Relaxed surfaces of MnVCr2Te6 (R-3)

Miller indices refer to the conventional cell with roughly a = 7.0 Å, c = 18.4 Å. A slab's termination, or an adsorbate's site, needn't be the most stable one. Unless it was free, the lattice is the bulk crystal's, which may come from another functional.

A (2-1-16) slab (10 Cr, 5 Mn, 30 Te and 5 V atoms, net moment 60.1 μB), relaxed in r2SCAN:
50
Lattice="10.1466 0 0 -4.8074 11.1007 0 0 0 24.5535" pbc="T T F"
Te 7.583 1.09 7.325
Te 0.826 2.567 7.286
Te -0.643 6.178 7.31
Te -2.087 10.095 7.311
Mn 0.012 0.038 7.792
Cr 8.507 3.655 7.839
Cr -2.941 7.469 7.814
Te 4.694 8.475 7.843
Te 6.111 4.992 7.906
V 5.199 0.081 7.972
Te 4.124 1.809 9.609
Te 2.542 5.515 9.613
Te 0.945 9.235 9.621
Cr 1.604 2.905 9.889
Mn -0.011 6.594 9.947
V 5.104 6.646 9.881
Cr -1.637 10.27 10.074
Te 0.7 0.33 10.4
Te -0.89 3.959 10.385
Te -2.514 7.71 10.432
Te 5.662 4.704 11.863
Te 4.111 8.338 11.898
Te 7.366 0.98 11.963
V -0.266 2.082 12.277
Mn 4.807 2.082 12.277
Cr 3.145 5.765 12.29
Cr 1.662 9.5 12.263
Te 2.249 3.184 12.59
Te 0.696 6.927 12.656
Te -0.854 10.56 12.691
Te -2.825 7.555 14.122
Te 0.358 0.205 14.169
Te -1.232 3.834 14.153
Cr 6.444 4.995 14.48
Mn 4.819 8.671 14.606
Cr 8.011 1.259 14.665
V -0.296 8.618 14.673
Te 5.491 2.355 14.944
Te 3.862 6.03 14.932
Te 2.265 9.749 14.941
V 4.416 4.083 16.582
Te -1.303 10.272 16.648
Cr 1.108 0.508 16.715
Te 0.113 6.789 16.71
Cr -2.398 7.796 16.74
Mn -0.544 4.126 16.761
Te 2.031 3.074 17.228
Te 6.895 5.17 17.243
Te 5.451 9.086 17.243
Te 8.788 1.597 17.267

A (2-1-13) slab (16 Cr, 8 Mn, 48 Te and 8 V atoms, net moment 96.4 μB), relaxed in r2SCAN:
80
Lattice="12.097 0 0 -4.0323 14.1576 0 0 0 26.7104" pbc="T T F"
Te 8.077 3.219 7.96
Te 6.034 10.48 8.261
Te 3.891 3.344 8.442
Te 1.822 10.513 8.396
Te 0.092 3.427 8.531
Te -1.931 10.54 8.521
Te 10.027 6.913 8.817
Te 5.988 6.909 8.866
Cr 1.947 1.565 9.037
Mn 6.061 1.672 8.972
Cr 10.108 1.694 9
Cr -0.033 8.7 9.006
Mn 3.992 8.93 8.973
Cr 8.005 8.869 8.959
Te 4.049 13.997 9.036
Te 2.043 6.917 9.096
Te 0.001 13.95 9.101
Te 8.015 13.934 9.092
V 8.015 5.384 9.402
V 2.077 4.33 10.264
V 0.032 11.419 10.299
Te 8.012 8.955 11.623
Te 2.028 1.932 11.678
Te 6.05 1.891 11.673
Te 10.04 1.854 11.658
Cr 6.003 7.033 11.652
Te 0.018 9.009 11.67
Te 4.052 8.967 11.674
Mn -1.972 7.083 11.77
Mn -3.999 14.14 11.82
Cr 4.006 14.113 11.765
Cr 4.015 0.068 11.888
Cr 2.015 7.145 11.895
Te 0.056 5.207 12.049
Te 8.052 5.144 12.055
Te 3.991 5.217 12.071
Te -1.959 12.279 12.073
Te 1.973 12.302 12.083
Te 6.036 12.273 12.142
V 6.071 9.795 13.336
V 8.042 2.64 13.375
Te 0.043 0.132 14.627
Te 3.975 0.156 14.637
Te 8.077 0.162 14.568
Te -1.975 7.218 14.64
Te 1.96 7.228 14.662
Te 6.061 7.291 14.656
Cr 0.002 5.29 14.816
Cr -1.999 12.367 14.823
Mn 3.988 5.352 14.94
Mn 1.983 12.452 14.89
Cr 6.075 12.48 14.945
Te 1.998 3.425 15.04
Te 10.061 3.468 15.036
Te -0.012 10.503 15.032
Te 8.064 10.544 15.038
Te 6.101 3.48 15.087
Cr 8.11 5.402 15.059
Te 4.073 10.581 15.053
V 1.985 1.016 16.412
V -0.061 8.105 16.446
V 6.099 7.051 17.308
Te -0.027 5.518 17.614
Te -2.017 12.643 17.61
Te 2.066 12.658 17.618
Mn 10.121 3.505 17.737
Cr 2.049 3.735 17.704
Cr 4.005 10.741 17.71
Mn 8.052 10.763 17.739
Cr 0.069 10.87 17.673
Te 6.031 12.596 17.674
Cr 6.108 3.566 17.751
Te 8.126 5.526 17.844
Te 4.087 5.522 17.893
Te 3.947 1.895 18.189
Te 1.924 9.008 18.18
Te 0.194 1.922 18.315
Te -1.875 9.091 18.268
Te 8.079 1.955 18.45
Te 6.036 9.216 18.751

A (0001) slab (8 Cr, 4 Mn, 24 Te and 4 V atoms, net moment 48.1 μB), relaxed in r2SCAN:
40
Lattice="6.9842 0 0 0 12.097 0 0 0 26.8749" pbc="T T F"
V 6.923 0.013 7.525
Te 5.821 2.037 8.809
Te 5.803 10.092 8.797
Te 2.269 12.09 8.765
Te 2.377 4.069 8.887
Te 5.828 6.077 8.909
Te 2.311 7.978 8.879
Cr 0.05 4.064 10.312
Cr 3.424 10.046 10.258
Mn 3.441 2.054 10.351
Cr 3.514 6.044 10.411
Mn 0.036 8.027 10.376
Cr 6.961 0.002 10.508
Te 4.637 8.121 11.834
Te 4.582 12.064 11.819
Te 1.137 2.048 11.891
Te 4.721 4.035 11.873
Te 1.167 5.996 11.906
Te 1.187 10.061 11.861
V 3.496 10.093 13.413
V 6.981 4.02 13.462
Te 2.305 4.052 15.014
Te 5.839 5.992 15.041
Te 2.325 8.117 14.969
Te 5.755 10.078 15.002
Te 2.355 12.065 14.984
Te 5.895 2.05 15.056
Cr 3.516 2.014 16.366
Mn 3.456 6.086 16.499
Cr 6.962 8.069 16.464
Mn 0.051 12.06 16.524
Cr 0.068 4.067 16.617
Cr 3.442 10.049 16.563
Te 1.181 6.135 17.996
Te 4.648 8.036 17.966
Te 1.115 10.044 17.988
Te 1.223 2.023 18.11
Te 4.673 4.021 18.078
Te 4.655 12.077 18.066
V 3.553 2.004 19.35

A (10-11) slab (4 Cr, 2 Mn, 12 Te and 2 V atoms, net moment 24 μB), relaxed in r2SCAN with the first 7 atoms held:
20
Lattice="6.9842 0 0 -3.4921 6.4792 0 0 0 25.0716" pbc="T T F"
Te 4.626 1.415 11.025
Mn 0 0 11.534
Te -1.134 5.064 12.043
Te 1.141 2.071 13.028
Cr 3.492 0.703 13.426
Te 2.275 5.679 13.922
V 0 4.181 14.408
Te 4.582 0.321 7.278
Te -1.458 3.996 7.845
Cr 3.369 5.539 7.98
V 3.63 2.337 8.805
Te 1.237 1.01 9.139
Cr -0.092 5.79 9.552
Te 2.245 4.402 10.074
Te 4.669 2.794 14.729
Cr -0.114 1.222 15.39
Te -1.242 6.26 15.782
Te 1.085 3.288 16.791
Mn 3.411 1.906 16.883
Te 5.6 0.844 17.756
